Relaxed structures from a DFT study of the reaction Co* + AlCl3(g) → [1 Al in Co's place, with 1 Cl adsorbed]* + CoCl2(g) at a top Co atom (originally bonded to 5 O) on bare CoO(100)

They can include metastable forms and reference structures, such as a clean host or a free molecule. Learned potentials proposed many of the starting structures, and made any amorphous part.

A slab (AlClCo63O64, net moment 3 μB), relaxed in r2SCAN+rVV10 with the first 32 atoms held:
129
Lattice="11.9444 0 0 2.9861 11.9028 0 0 0 25" pbc="T T F"
Co 1.493 1.45 6.023
Co 4.479 1.45 6.024
Co 7.465 1.45 6.023
Co 10.451 1.45 6.024
O 2.986 2.96 6
O 5.972 2.96 6
O 8.958 2.96 6
O 11.944 2.96 6
Co 1.493 4.425 6.023
Co 4.479 4.425 6.024
Co 7.465 4.425 6.024
Co 10.452 4.425 6.024
O 2.986 5.935 6
O 5.972 5.935 6
O 8.958 5.935 6
O 11.944 5.935 6
Co 4.479 7.401 6.023
Co 7.465 7.401 6.024
Co 10.451 7.401 6.024
Co 13.438 7.401 6.024
O 2.986 8.911 6
O 5.972 8.911 6
O 8.958 8.911 6
O 11.944 8.911 6
Co 4.479 10.377 6.023
Co 7.465 10.377 6.024
Co 10.451 10.377 6.023
Co 13.438 10.377 6.024
O 2.986 11.887 6
O 5.972 11.887 6
O 8.958 11.887 6
O 11.944 11.887 6
Co 2.987 0.024 8.101
Co 5.972 0.024 8.1
Co 8.958 0.023 8.1
Co 11.944 0.023 8.102
O 1.491 1.516 8.117
O 4.478 1.517 8.116
O 7.466 1.515 8.118
O 10.453 1.514 8.119
Co 2.986 2.995 8.1
Co 5.973 2.999 8.1
Co 8.959 2.997 8.102
Co 11.944 2.998 8.1
O 1.5 4.5 8.116
O 4.469 4.501 8.115
O 7.467 4.488 8.117
O 10.45 4.487 8.118
Co 2.986 5.978 8.113
Co 5.979 5.975 8.097
Co 8.958 5.973 8.103
Co 11.938 5.975 8.097
O 4.471 7.456 8.121
O 7.468 7.469 8.115
O 10.45 7.466 8.116
O 13.445 7.455 8.121
Co 5.973 8.95 8.1
Co 11.944 8.949 8.1
Co 2.987 8.957 8.094
Co 8.958 8.952 8.101
O 4.483 10.444 8.115
O 7.466 10.442 8.12
O 10.451 10.44 8.119
O 13.435 10.442 8.115
O 2.983 0.028 10.212
O 5.97 0.032 10.207
O 8.96 0.023 10.207
O 11.945 0.03 10.213
Co 1.493 1.518 10.228
Co 4.478 1.52 10.227
Co 7.467 1.518 10.229
Co 10.45 1.515 10.23
O 2.984 2.995 10.203
O 5.974 3.002 10.207
O 8.96 3.006 10.211
O 11.943 2.999 10.209
Co 1.499 4.499 10.203
Co 4.474 4.501 10.203
Co 7.466 4.493 10.23
Co 10.452 4.492 10.231
O 5.987 5.977 10.195
O 8.96 5.978 10.219
O 11.931 5.974 10.196
Co 4.467 7.47 10.21
Co 7.466 7.47 10.228
Co 10.451 7.468 10.228
Co 13.45 7.469 10.21
O 11.946 8.946 10.204
O 2.986 8.974 10.188
O 5.971 8.951 10.206
O 8.96 8.952 10.212
Co 4.48 10.445 10.228
Co 7.466 10.448 10.227
Co 10.45 10.446 10.226
Co 13.437 10.443 10.227
O 2.986 5.988 10.367
O 1.575 4.603 12.246
O 4.398 4.61 12.246
Co 2.986 0.091 12.308
Co 5.973 0.098 12.305
Co 8.958 0.082 12.305
Co 11.943 0.074 12.306
O 10.454 1.543 12.323
O 1.488 1.566 12.33
O 4.482 1.581 12.328
O 7.467 1.56 12.321
Co 2.987 3.066 12.32
Co 5.955 3.08 12.292
Co 8.958 3.059 12.311
Co 11.962 3.068 12.293
O 7.455 4.53 12.332
O 10.466 4.52 12.333
Co 5.966 6.038 12.298
Co 8.957 6.043 12.313
Co 11.95 6.031 12.298
O 4.389 7.409 12.256
O 13.526 7.404 12.254
O 7.453 7.52 12.33
O 10.464 7.512 12.33
Co 2.985 8.985 12.299
Co 5.975 9.011 12.289
Co 8.956 9.025 12.308
Co 11.939 9.003 12.288
O 13.432 10.45 12.324
O 4.484 10.461 12.326
O 7.465 10.498 12.322
O 10.451 10.485 12.32
Al 2.986 6.012 12.404
Cl 2.982 5.954 14.628

A slab (AlClCo63O64, net moment 3 μB), relaxed in r2SCAN+rVV10 with the first 32 atoms held:
129
Lattice="11.9444 0 0 2.9861 11.9028 0 0 0 25" pbc="T T F"
Co 1.493 1.45 6.023
Co 4.479 1.45 6.024
Co 7.465 1.45 6.023
Co 10.451 1.45 6.024
O 2.986 2.96 6
O 5.972 2.96 6
O 8.958 2.96 6
O 11.944 2.96 6
Co 1.493 4.425 6.023
Co 4.479 4.425 6.024
Co 7.465 4.425 6.024
Co 10.452 4.425 6.024
O 2.986 5.935 6
O 5.972 5.935 6
O 8.958 5.935 6
O 11.944 5.935 6
Co 4.479 7.401 6.023
Co 7.465 7.401 6.024
Co 10.451 7.401 6.024
Co 13.438 7.401 6.024
O 2.986 8.911 6
O 5.972 8.911 6
O 8.958 8.911 6
O 11.944 8.911 6
Co 4.479 10.377 6.023
Co 7.465 10.377 6.024
Co 10.451 10.377 6.023
Co 13.438 10.377 6.024
O 2.986 11.887 6
O 5.972 11.887 6
O 8.958 11.887 6
O 11.944 11.887 6
Co 2.982 0.026 8.104
Co 5.974 0.022 8.097
Co 8.962 0.023 8.103
Co 11.942 0.024 8.109
O 1.485 1.516 8.129
O 4.477 1.511 8.115
O 7.464 1.508 8.114
O 10.459 1.515 8.129
Co 2.984 2.992 8.095
Co 5.977 2.994 8.094
Co 8.958 2.994 8.098
Co 11.941 2.994 8.124
O 1.483 4.49 8.115
O 4.478 4.493 8.106
O 7.467 4.488 8.113
O 10.462 4.487 8.119
Co 2.987 5.977 8.088
Co 5.981 5.976 8.091
Co 8.955 5.979 8.096
Co 11.938 5.979 8.113
O 4.484 7.469 8.104
O 7.461 7.481 8.111
O 10.452 7.469 8.127
O 13.437 7.461 8.12
Co 8.964 8.948 8.108
Co 11.941 8.949 8.102
Co 2.982 8.954 8.095
Co 5.976 8.961 8.092
O 4.478 10.442 8.124
O 7.466 10.444 8.123
O 10.452 10.439 8.122
O 13.437 10.439 8.122
O 2.979 0.026 10.22
O 5.974 0.036 10.208
O 8.969 0.013 10.212
O 11.943 0.025 10.233
Co 4.477 1.517 10.221
Co 7.47 1.511 10.224
O 2.997 2.996 10.185
O 5.971 3.005 10.203
O 8.937 2.982 10.19
Co 1.48 4.476 10.189
Co 4.495 4.476 10.189
Co 7.463 4.496 10.223
Co 10.436 4.496 10.198
O 3.028 6.012 10.231
O 5.97 5.987 10.188
O 8.919 6.005 10.185
O 11.951 5.981 10.239
Co 4.5 7.509 10.181
Co 7.464 7.482 10.222
Co 13.414 7.469 10.22
O 11.95 8.945 10.22
O 2.985 8.951 10.2
O 5.972 8.963 10.22
O 8.962 8.956 10.223
Co 10.454 10.445 10.227
Co 13.438 10.44 10.237
Co 4.474 10.453 10.237
Co 7.476 10.46 10.226
Co 1.48 1.532 10.252
Co 10.454 1.528 10.252
O 11.941 3.002 10.308
Co 10.465 7.437 10.263
Al 3.019 6.015 12.095
O 10.297 4.553 12.178
O 1.756 4.661 12.183
Co 2.986 0.102 12.311
Co 5.978 0.113 12.308
Co 8.95 0.071 12.311
Co 11.938 0.054 12.321
O 4.483 1.607 12.321
O 7.457 1.566 12.319
Co 2.979 3.064 12.313
Co 5.958 3.083 12.292
Co 8.941 3.063 12.305
O 7.401 4.536 12.326
O 4.388 4.662 12.289
Co 5.988 6.053 12.286
Co 8.943 6.053 12.305
O 4.351 7.346 12.296
O 13.589 7.318 12.314
O 7.444 7.55 12.347
Co 2.98 8.966 12.297
Co 8.983 9.024 12.315
Co 11.917 8.978 12.29
Co 6.026 9.052 12.286
O 4.492 10.427 12.339
O 13.429 10.405 12.336
O 7.484 10.528 12.329
O 10.452 10.496 12.324
O 1.494 1.535 12.353
O 10.429 1.503 12.355
O 10.477 7.513 12.352
Co 11.9 3.003 12.493
Co 11.967 5.847 12.502
Cl 11.982 4.289 14.478

A slab (AlClCo63O64, net moment 3 μB), relaxed in r2SCAN+rVV10 with the first 32 atoms held:
129
Lattice="11.9444 0 0 2.9861 11.9028 0 0 0 25" pbc="T T F"
Co 1.493 1.45 6.023
Co 4.479 1.45 6.024
Co 7.465 1.45 6.023
Co 10.451 1.45 6.024
O 2.986 2.96 6
O 5.972 2.96 6
O 8.958 2.96 6
O 11.944 2.96 6
Co 1.493 4.425 6.023
Co 4.479 4.425 6.024
Co 7.465 4.425 6.024
Co 10.452 4.425 6.024
O 2.986 5.935 6
O 5.972 5.935 6
O 8.958 5.935 6
O 11.944 5.935 6
Co 4.479 7.401 6.023
Co 7.465 7.401 6.024
Co 10.451 7.401 6.024
Co 13.438 7.401 6.024
O 2.986 8.911 6
O 5.972 8.911 6
O 8.958 8.911 6
O 11.944 8.911 6
Co 4.479 10.377 6.023
Co 7.465 10.377 6.024
Co 10.451 10.377 6.023
Co 13.438 10.377 6.024
O 2.986 11.887 6
O 5.972 11.887 6
O 8.958 11.887 6
O 11.944 11.887 6
Co 0.004 0.019 8.106
Co 2.991 0.022 8.106
Co 5.97 0.023 8.104
Co 8.959 0.027 8.099
O 1.495 1.514 8.12
O 4.484 1.519 8.119
O 7.463 1.52 8.124
O 10.451 1.513 8.124
Co 2.992 2.994 8.1
Co 5.976 3 8.105
Co 8.954 2.998 8.107
Co 11.941 2.987 8.096
O 1.49 4.485 8.105
O 4.484 4.495 8.116
O 7.462 4.491 8.131
O 10.45 4.476 8.113
Co 2.986 5.97 8.09
Co 5.976 5.973 8.114
Co 8.959 5.968 8.099
Co 11.937 5.969 8.09
O 4.478 7.469 8.123
O 7.451 7.467 8.119
O 10.449 7.46 8.11
O 13.439 7.459 8.115
Co 2.986 8.961 8.091
Co 5.97 8.958 8.119
Co 8.961 8.955 8.093
Co 11.943 8.953 8.093
O 4.488 10.444 8.125
O 7.464 10.441 8.125
O 13.437 10.445 8.111
O 10.458 10.451 8.109
O 0.004 0.02 10.215
O 2.995 0.036 10.216
O 5.971 0.043 10.209
O 8.96 0.026 10.212
Co 1.499 1.503 10.23
Co 4.484 1.519 10.234
Co 7.466 1.524 10.237
Co 10.448 1.508 10.235
O 2.998 3.003 10.201
O 5.972 3.016 10.234
O 8.952 3.005 10.223
O 11.942 2.986 10.218
Co 1.478 4.452 10.191
Co 4.511 4.496 10.226
Co 10.454 4.48 10.226
O 2.976 5.928 10.249
O 8.986 5.95 10.196
O 11.947 5.959 10.185
Co 4.507 7.488 10.209
Co 7.483 7.474 10.194
Co 10.454 7.468 10.217
Co 13.437 7.481 10.194
O 2.968 8.96 10.178
O 8.997 8.975 10.174
O 11.952 8.953 10.195
Co 4.496 10.434 10.25
Co 13.438 10.448 10.223
Co 10.452 10.458 10.217
Co 7.453 4.52 10.257
O 5.961 5.984 10.258
O 5.971 8.964 10.276
Co 7.465 10.432 10.251
Al 2.95 5.976 12.106
O 4.2 7.339 12.2
O 7.608 7.517 12.171
Co 11.952 0.047 12.311
Co 2.99 0.078 12.313
Co 5.969 0.104 12.315
Co 8.952 0.08 12.311
O 10.452 1.521 12.33
O 1.488 1.566 12.325
O 4.492 1.601 12.339
O 7.464 1.565 12.334
Co 11.94 3.032 12.299
Co 2.994 3.05 12.324
Co 5.964 3.098 12.321
Co 8.94 3.064 12.317
O 10.474 4.504 12.342
O 1.618 4.606 12.298
Co 8.957 6.038 12.3
Co 11.917 6.015 12.282
O 13.525 7.282 12.267
O 10.509 7.523 12.317
Co 2.987 8.96 12.269
Co 8.975 9.023 12.299
Co 11.906 9.025 12.262
O 13.428 10.414 12.326
O 4.487 10.471 12.331
O 7.483 10.516 12.326
O 10.444 10.505 12.325
O 7.434 4.535 12.369
O 4.327 4.662 12.356
Co 5.944 6.138 12.512
Co 6.01 8.994 12.507
Cl 5.94 7.661 14.479
